Relaxed structures from a DFT study of SiH3 adsorbed on fluorinated monoclinic HfO2(-111), with 18.3 F per nm²

They can include metastable forms and reference structures, such as a clean host or a free molecule. Learned potentials proposed many of the starting structures, and made any amorphous part.

A slab (F48H3Hf36O48Si, net moment 1 μB), relaxed in r2SCAN+rVV10 with the first 48 atoms held:
136
Lattice="11.8704 0 0 -4.9449 11.0328 0 0 0 28" pbc="T T F"
F 9.338 1.95 5.002
F 3.736 5.632 5
F -1.868 9.308 5
F 6.496 1.331 5.55
F 0.893 5.012 5.549
F 7.156 8.689 5.55
F 2.478 2.905 5.79
F 8.741 6.584 5.793
F 3.136 10.257 5.793
F -0.059 2.375 5.91
F 6.208 6.051 5.912
F 0.603 9.726 5.913
F 7.902 3.656 6.112
F 2.297 7.333 6.113
F -3.308 11.009 6.113
F 10.588 0.273 6.436
F 4.982 3.952 6.436
F -0.624 7.63 6.437
O 4.238 0.622 6.831
Hf 9.644 2.478 6.787
O -1.368 4.301 6.831
Hf 4.039 6.155 6.787
O 4.898 7.978 6.832
Hf -1.566 9.832 6.787
Hf 6.326 0.195 7.047
Hf 0.721 3.875 7.045
Hf 6.986 7.552 7.046
Hf 3.796 2.488 7.232
Hf -1.809 6.166 7.234
Hf 4.457 9.844 7.234
F 8.348 0.873 7.5
F 2.743 4.551 7.499
F -2.862 8.229 7.502
Hf 0.484 0.349 7.714
Hf 6.749 4.027 7.713
Hf 1.143 7.705 7.713
F 1.806 2.053 7.871
O 5.873 2.157 7.941
F 8.072 5.729 7.873
O 0.267 5.835 7.941
F 2.467 9.407 7.875
O 6.533 9.512 7.942
O -0.677 2.062 8.205
O 5.588 5.74 8.205
O -0.017 9.419 8.206
O 8.494 3.226 8.455
O 2.889 6.904 8.455
O -2.716 10.583 8.455
O 3.801 2.909 9.175
O -1.796 6.583 9.175
O 4.469 10.262 9.18
O 6.596 0.201 9.506
O 0.999 3.88 9.497
O 7.266 7.541 9.488
O 0.211 0.245 9.819
O 6.481 3.927 9.812
O 0.871 7.604 9.819
Hf 5.474 1.967 10.093
Hf -0.092 5.65 10.091
Hf 6.162 9.321 10.086
O 4.197 0.408 10.275
Hf -0.301 2.307 10.301
O -1.391 4.101 10.281
Hf 5.973 5.976 10.298
O 4.878 7.762 10.268
Hf 0.38 9.67 10.312
O 9.623 1.691 10.448
Hf 8.545 3.465 10.471
O 4.025 5.357 10.528
Hf 2.928 7.152 10.512
Hf -2.684 10.808 10.515
O -1.573 9.026 10.553
Hf 2.755 3.799 10.74
Hf -2.866 7.473 10.726
Hf 8.364 0.119 10.773
O 1.753 1.845 10.996
O 8.041 5.501 11.018
O 2.413 9.197 11.015
O 7.206 1.909 11.331
O -3.965 9.242 11.334
O 1.641 5.579 11.354
O -1.185 6.516 11.641
O 5.091 10.198 11.642
O 4.438 2.847 11.666
O -0.315 2.491 12.375
O 6.004 6.179 12.359
O 0.421 9.962 12.379
O 2.638 0.027 12.613
O 8.895 3.598 12.603
O 3.339 7.399 12.582
O 2.344 3.611 12.879
O -3.249 7.271 12.882
F 0.781 7.406 12.921
F 0.179 0.03 12.955
O 2.995 10.892 13.005
Hf 1.474 1.747 13.07
F 6.408 3.699 13.104
Hf 7.74 5.389 13.101
Hf 2.145 9.05 13.135
F -0.122 4.858 13.335
F 6.187 8.549 13.315
Hf 7.722 1.914 13.421
F 5.567 1.315 13.504
Hf -1.195 6.953 13.574
Hf 5.114 10.643 13.578
Hf 4.396 3.306 13.664
Hf 1.887 5.593 13.735
Hf -3.669 9.25 13.773
O 3.945 5.214 13.94
O -1.577 8.839 13.939
Hf 4.862 6.99 14.021
Hf -0.734 10.683 14.026
Hf -1.403 3.27 14.129
O 9.663 1.429 14.217
F 3.216 1.773 14.359
F -2.351 5.434 14.35
F 3.983 9.135 14.398
F 0.382 2.186 14.719
F 6.634 5.883 14.7
F 0.998 9.509 14.734
F 2.55 7.208 14.812
F 8.264 3.37 14.866
F -2.866 10.71 14.942
F 0.098 6.542 15.027
F 6.455 10.187 15.018
F 1.752 4.496 15.27
F 8.07 8.113 15.282
F 7.268 0.929 15.409
F 5.294 3.166 15.352
F 4.553 0.175 15.834
F -1.129 3.81 15.914
F 5.01 7.347 15.872
Si 7.184 1.017 17.075
H 8.53 1.492 17.444
H 6.119 1.956 17.435
H 2.003 10.658 17.488

A slab (F48H3Hf36O48Si, net moment 1 μB), relaxed in r2SCAN+rVV10 with the first 48 atoms held:
136
Lattice="11.8704 0 0 -4.9449 11.0328 0 0 0 28" pbc="T T F"
F 9.338 1.95 5.002
F 3.736 5.632 5
F -1.868 9.308 5
F 6.496 1.331 5.55
F 0.893 5.012 5.549
F 7.156 8.689 5.55
F 2.478 2.905 5.79
F 8.741 6.584 5.793
F 3.136 10.257 5.793
F -0.059 2.375 5.91
F 6.208 6.051 5.912
F 0.603 9.726 5.913
F 7.902 3.656 6.112
F 2.297 7.333 6.113
F -3.308 11.009 6.113
F 10.588 0.273 6.436
F 4.982 3.952 6.436
F -0.624 7.63 6.437
O 4.238 0.622 6.831
Hf 9.644 2.478 6.787
O -1.368 4.301 6.831
Hf 4.039 6.155 6.787
O 4.898 7.978 6.832
Hf -1.566 9.832 6.787
Hf 6.326 0.195 7.047
Hf 0.721 3.875 7.045
Hf 6.986 7.552 7.046
Hf 3.796 2.488 7.232
Hf -1.809 6.166 7.234
Hf 4.457 9.844 7.234
F 8.348 0.873 7.5
F 2.743 4.551 7.499
F -2.862 8.229 7.502
Hf 0.484 0.349 7.714
Hf 6.749 4.027 7.713
Hf 1.143 7.705 7.713
F 1.806 2.053 7.871
O 5.873 2.157 7.941
F 8.072 5.729 7.873
O 0.267 5.835 7.941
F 2.467 9.407 7.875
O 6.533 9.512 7.942
O -0.677 2.062 8.205
O 5.588 5.74 8.205
O -0.017 9.419 8.206
O 8.494 3.226 8.455
O 2.889 6.904 8.455
O -2.716 10.583 8.455
O 3.803 2.895 9.179
O -1.771 6.617 9.163
O 4.466 10.251 9.176
O 6.615 0.207 9.488
O 0.987 3.88 9.481
O 7.254 7.558 9.465
O 0.204 0.247 9.815
O 6.453 3.906 9.795
O 0.881 7.612 9.818
Hf 5.504 1.972 10.088
Hf -0.113 5.648 10.083
Hf 6.179 9.309 10.076
O 4.215 0.427 10.268
Hf -0.328 2.312 10.3
O -1.403 4.099 10.315
Hf 5.984 5.96 10.289
O 4.877 7.761 10.29
Hf 0.372 9.669 10.304
O 9.597 1.675 10.545
O 4.008 5.349 10.494
Hf 2.932 7.138 10.508
Hf -2.676 10.822 10.509
Hf 8.483 3.498 10.551
O -1.553 9.054 10.558
Hf 8.355 0.104 10.709
Hf 2.729 3.808 10.7
Hf -2.869 7.489 10.72
O 8.114 5.583 10.898
O 1.751 1.847 10.979
O 2.42 9.196 11.019
O 1.632 5.578 11.347
O -3.956 9.257 11.317
O 7.197 1.877 11.405
O -1.166 6.539 11.63
O 5.115 10.197 11.633
O 4.48 2.912 11.665
O 5.935 6.15 12.333
O -0.286 2.511 12.366
O 0.439 9.997 12.379
O 2.692 0.08 12.608
O 3.288 7.364 12.619
O 8.887 3.571 12.667
O 2.357 3.605 12.836
O -3.244 7.272 12.861
F 0.792 7.44 12.935
O 3.078 10.935 12.885
Hf 7.679 5.339 12.992
F -4.73 11.021 12.974
Hf 1.457 1.734 13.061
Hf 2.148 9.086 13.112
F -0.113 4.856 13.301
F 6.177 8.504 13.312
F 5.438 1.353 13.531
Hf 7.704 1.87 13.6
Hf 4.32 3.253 13.589
F 6.393 3.606 13.568
Hf -1.21 6.904 13.557
Hf 5.157 10.56 13.569
Hf 1.891 5.604 13.729
Hf -3.664 9.168 13.805
O -1.566 8.802 13.943
O 9.717 1.388 13.99
O 3.971 5.145 13.979
Hf -0.75 10.644 14.033
Hf -1.384 3.278 14.123
Hf 4.855 6.942 14.05
F -2.364 5.395 14.311
F 3.12 1.838 14.433
F 3.932 9.137 14.388
F 0.359 2.11 14.718
F 6.6 5.878 14.676
F 1.013 9.515 14.724
F 2.639 7.093 14.897
F -2.847 10.659 14.934
F 8.486 3.223 15.011
F 0.152 6.506 14.99
F 6.478 10.114 15.029
F 7.219 1.002 15.233
F 1.777 4.429 15.224
F 8.092 8.047 15.318
F 5.009 3.072 15.687
F 4.498 0.213 15.83
F -0.985 3.881 15.871
F 5.076 7.418 15.871
Si 4.827 2.685 17.314
H 3.457 2.172 17.443
H 5.9 1.738 17.629
H 5.006 4 17.955

A slab (F48H3Hf36O48Si, net moment 1 μB), relaxed in r2SCAN+rVV10 with the first 48 atoms held:
136
Lattice="11.8704 0 0 -4.9449 11.0328 0 0 0 28" pbc="T T F"
F 9.338 1.95 5.002
F 3.736 5.632 5
F -1.868 9.308 5
F 6.496 1.331 5.55
F 0.893 5.012 5.549
F 7.156 8.689 5.55
F 2.478 2.905 5.79
F 8.741 6.584 5.793
F 3.136 10.257 5.793
F -0.059 2.375 5.91
F 6.208 6.051 5.912
F 0.603 9.726 5.913
F 7.902 3.656 6.112
F 2.297 7.333 6.113
F -3.308 11.009 6.113
F 10.588 0.273 6.436
F 4.982 3.952 6.436
F -0.624 7.63 6.437
O 4.238 0.622 6.831
Hf 9.644 2.478 6.787
O -1.368 4.301 6.831
Hf 4.039 6.155 6.787
O 4.898 7.978 6.832
Hf -1.566 9.832 6.787
Hf 6.326 0.195 7.047
Hf 0.721 3.875 7.045
Hf 6.986 7.552 7.046
Hf 3.796 2.488 7.232
Hf -1.809 6.166 7.234
Hf 4.457 9.844 7.234
F 8.348 0.873 7.5
F 2.743 4.551 7.499
F -2.862 8.229 7.502
Hf 0.484 0.349 7.714
Hf 6.749 4.027 7.713
Hf 1.143 7.705 7.713
F 1.806 2.053 7.871
O 5.873 2.157 7.941
F 8.072 5.729 7.873
O 0.267 5.835 7.941
F 2.467 9.407 7.875
O 6.533 9.512 7.942
O -0.677 2.062 8.205
O 5.588 5.74 8.205
O -0.017 9.419 8.206
O 8.494 3.226 8.455
O 2.889 6.904 8.455
O -2.716 10.583 8.455
O 3.808 2.906 9.178
O -1.803 6.587 9.176
O 4.469 10.262 9.175
O 6.606 0.186 9.488
O 0.99 3.879 9.505
O 7.265 7.557 9.498
O 0.211 0.248 9.819
O 6.476 3.923 9.819
O 0.875 7.605 9.811
Hf 5.501 1.967 10.085
Hf -0.131 5.645 10.094
Hf 6.173 9.327 10.091
O 4.218 0.407 10.268
Hf -0.28 2.315 10.311
O -1.408 4.086 10.274
Hf 5.964 5.984 10.301
O 4.874 7.779 10.281
Hf 0.368 9.654 10.299
O 4.018 5.369 10.448
Hf 8.526 3.453 10.515
Hf 2.94 7.143 10.471
O -1.58 9.034 10.529
Hf -2.677 10.829 10.513
O 9.638 1.671 10.553
Hf 8.345 0.118 10.726
Hf -2.85 7.476 10.741
Hf 2.759 3.796 10.772
O 1.753 1.842 11.014
O 8.018 5.522 10.996
O 2.436 9.178 11.018
O 7.245 1.887 11.334
O 1.601 5.587 11.33
O -3.964 9.257 11.354
O 4.431 2.843 11.641
O 5.08 10.194 11.642
O -1.167 6.524 11.666
O -0.239 2.607 12.378
O 5.951 6.169 12.375
O 0.399 9.857 12.359
O 2.678 0.044 12.583
O 8.903 3.704 12.613
O 3.289 7.276 12.602
F 0.122 0.051 12.921
O -3.261 7.288 12.88
O 3.016 10.948 12.882
O 2.335 3.537 13.005
F 6.444 3.707 12.954
Hf 1.485 1.696 13.135
Hf 7.74 5.424 13.071
F 0.803 7.377 13.103
Hf 2.135 9.067 13.101
F 5.527 1.194 13.315
F 6.144 8.536 13.335
Hf 2.117 5.592 13.421
F -0.038 4.992 13.504
Hf 4.453 3.289 13.578
Hf 5.071 10.631 13.574
Hf -1.209 6.983 13.664
Hf -3.718 9.27 13.736
Hf 7.54 1.895 13.773
O 9.633 1.484 13.939
O -1.66 8.891 13.94
Hf -1.395 3.327 14.025
Hf -0.743 10.668 14.022
Hf 4.862 6.948 14.128
O 4.057 5.107 14.218
F 3.322 1.78 14.398
F -2.389 5.451 14.36
F 3.914 9.112 14.35
F 0.338 2.154 14.733
F 6.647 5.864 14.719
F 1.028 9.561 14.7
F -3.053 10.884 14.813
F 8.342 3.356 14.94
F 2.659 7.05 14.865
F 5.794 2.833 15.018
F 6.364 10.22 15.027
F 7.409 0.757 15.282
F 8.017 8.172 15.271
F 1.659 4.61 15.409
F -0.311 6.843 15.353
F -1.054 3.849 15.835
F 5.137 7.488 15.914
F -0.593 11.026 15.873
Si 1.568 4.691 17.075
H 0.488 5.612 17.435
H 1.353 3.294 17.481
H 2.907 5.184 17.451
